Relaxed crystal structures

VGe (P213), relaxed in r2SCAN:
{"group": "P2_13", "cell": {"a": 4.842}, "sites": [["V", "4a", 0.1122, 0.1122, 0.1122], ["Ge", "4a", 0.4039, 0.4039, 0.4039]]}
